Relaxed surfaces of Sr2Bi2O7 (Imma)

Miller indices refer to the conventional cell with roughly a = 7.7 Å, b = 10.7 Å, c = 8.0 Å. A slab's termination, or an adsorbate's site, needn't be the most stable one. Unless it was free, the lattice is the bulk crystal's, which may come from another functional.

A (110) slab (16 Bi, 56 O and 16 Sr atoms), relaxed in r2SCAN with the first 36 atoms held:
88
Lattice="7.7497 0 0 0.289 13.5856 0 0 0 28.0654" pbc="T T F"
O 1.708 3.025 11.879
O 5.728 9.818 11.879
O 0.484 0.263 12.367
O 7.61 6.734 12.355
O 4.503 7.056 12.367
O 3.88 13.527 12.355
Bi 0.104 2.231 12.956
Sr 3.979 2.231 12.956
Sr 2.114 5.628 12.956
Bi 5.989 5.628 12.956
Sr 0.249 9.024 12.956
Bi 4.124 9.024 12.956
Bi 2.258 12.42 12.956
Sr 6.133 12.42 12.956
O 7.475 4.199 13.545
O 3.744 10.992 13.545
O 4.368 4.521 13.557
O 0.637 11.314 13.557
O 6.25 1.437 14.033
O 2.52 8.23 14.033
O 1.501 2.345 14.539
O 5.52 9.138 14.539
O 6.169 6.07 15.046
O 2.438 12.863 15.046
O 3.981 1.681 15.534
O 2.028 5.905 15.521
O 0.251 8.473 15.534
O 6.048 12.698 15.521
Bi 2.074 1.066 16.122
Bi 5.948 1.066 16.122
Sr 0.208 4.462 16.122
Sr 4.083 4.462 16.122
Bi 2.218 7.859 16.122
Bi 6.093 7.859 16.122
Sr 0.353 11.255 16.122
Sr 4.228 11.255 16.122
O 7.461 11.421 8.149
O 1.004 11.493 8.251
O 4.94 4.678 8.416
O 5.834 1.466 8.843
O 2.184 8.242 8.881
O 1.868 1.518 9.148
O 0.109 4.034 9.225
O 5.886 8.32 9.158
O 4.083 10.849 9.254
Bi 5.845 3.351 9.64
Sr 4.121 6.697 9.576
Sr 3.87 0.066 9.745
Sr 7.701 0.18 9.778
Sr 7.878 6.747 9.763
Bi 2.185 10.038 9.8
Bi 6.046 10.197 9.843
Bi 2.012 3.393 9.874
O 2.232 5.379 10.341
O 6.219 12.181 10.384
O 3.95 2.777 10.486
O 0.23 9.595 10.468
O 2.051 11.945 10.788
O 5.867 5.14 10.9
O 6.507 2.135 11.378
O 2.62 9.001 11.557
O 0.172 0.523 16.727
O 4.183 7.237 16.698
O 6.093 3.066 16.752
O 2.403 9.792 16.799
O 6.032 9.667 17.14
O 2.06 2.93 17.153
O 2.876 13.46 17.777
O 6.552 6.792 17.964
O 5.607 0.707 18.237
O 1.931 7.504 18.332
O 0.595 4.761 18.671
O 7.729 11.354 18.686
O 4.653 11.455 18.675
O 3.751 4.559 18.919
Sr 4.221 6.879 19.075
Sr 0.318 0.005 19.18
Sr 5.838 2.996 19.157
Bi 2.049 3.324 19.182
Bi 6.173 10.105 19.16
Sr 2.297 10.204 19.337
Bi 0.316 6.813 19.435
Bi 4.129 13.419 19.494
O 3.477 1.996 19.919
O 0.419 2.307 19.902
O 7.685 8.94 19.965
O 4.641 9.027 19.974
O 2.462 12.46 20.297

A (011) slab (16 Bi, 56 O and 16 Sr atoms), relaxed in r2SCAN with the first 38 atoms held:
88
Lattice="7.7497 0 0 -0.1278 13.4959 0 0 0 28.1586" pbc="T T F"
Bi 2.01 1.173 12.034
Bi 5.885 1.173 12.034
Sr 0.04 4.547 12.034
Bi 3.915 4.547 12.034
Bi 1.946 7.921 12.034
Bi 5.821 7.921 12.034
Bi -0.024 11.295 12.034
Sr 3.851 11.295 12.034
O 3.977 0.408 12.407
O 2.311 3.262 12.407
O 0.038 7.156 12.407
O 6.122 10.01 12.407
O 2.518 5.994 12.687
O 6.329 12.741 12.687
O 1.82 1.062 14.075
O 5.96 1.566 14.084
O 4.295 4.42 14.084
O 5.631 7.81 14.075
O 2.022 8.314 14.084
O 0.356 11.168 14.084
O 7.402 4.32 14.39
O 3.463 11.068 14.39
Sr 0 0 15.221
Sr 3.875 0 15.221
Sr 1.905 3.374 15.221
Bi 5.78 3.374 15.221
Sr -0.064 6.748 15.221
Sr 3.811 6.748 15.221
Bi 1.842 10.122 15.221
Sr 5.716 10.122 15.221
O 4.159 2.428 16.052
O 0.22 9.176 16.052
O 7.266 2.328 16.358
O 5.6 5.182 16.358
O 1.991 5.686 16.367
O 3.327 9.076 16.358
O 1.661 11.93 16.358
O 5.802 12.434 16.367
O 5.963 10.51 7.799
O 7.385 13.424 7.889
O 3.873 6.802 8.016
O 5.897 3.459 8.124
O 2.038 10.283 8.145
Bi 2.174 5.833 8.789
Sr 4.001 9.181 8.766
Bi 5.958 12.293 8.758
Sr 0.142 9.262 8.866
Sr 7.701 2.238 8.982
Sr 5.809 5.642 9.002
Sr 1.796 12.427 8.983
Sr 4.192 2.39 9.126
O 0.452 4.745 9.508
O 4.162 11.848 9.596
O 3.497 4.658 9.945
O 1.773 7.513 9.948
O 5.851 0.728 9.961
O 2.194 1.321 9.975
O 6.11 8.053 10.02
O 7.391 11.452 10.003
O 5.276 3.081 11.368
O 1.375 9.859 11.419
O 5.509 5.811 11.63
O 3.846 8.667 11.601
O 0.035 1.954 11.661
O 1.574 12.593 11.653
O 5.257 7.59 17.124
O 1.185 0.675 17.475
O 1.617 3.504 18.182
O 3.719 13.168 18.273
Bi 7.709 2.192 18.408
Bi 1.857 5.593 18.352
Bi 5.626 5.828 18.381
O 7.648 6.392 18.438
Bi 3.892 8.79 18.375
O 5.374 10.275 18.39
Bi 1.747 12.34 18.413
Bi 5.68 12.369 18.357
Sr 3.968 2.342 18.574
Sr 0.001 9.024 18.564
O 2.2 7.611 18.827
O 6.218 3.699 18.876
O 3.777 4.921 18.875
O 2.32 10.315 18.886
O 7.553 11.584 18.871
O 6.144 0.844 18.989
O 5.117 7.531 19.68
O 1.553 1.45 20.039
O 1.524 0.156 20.319
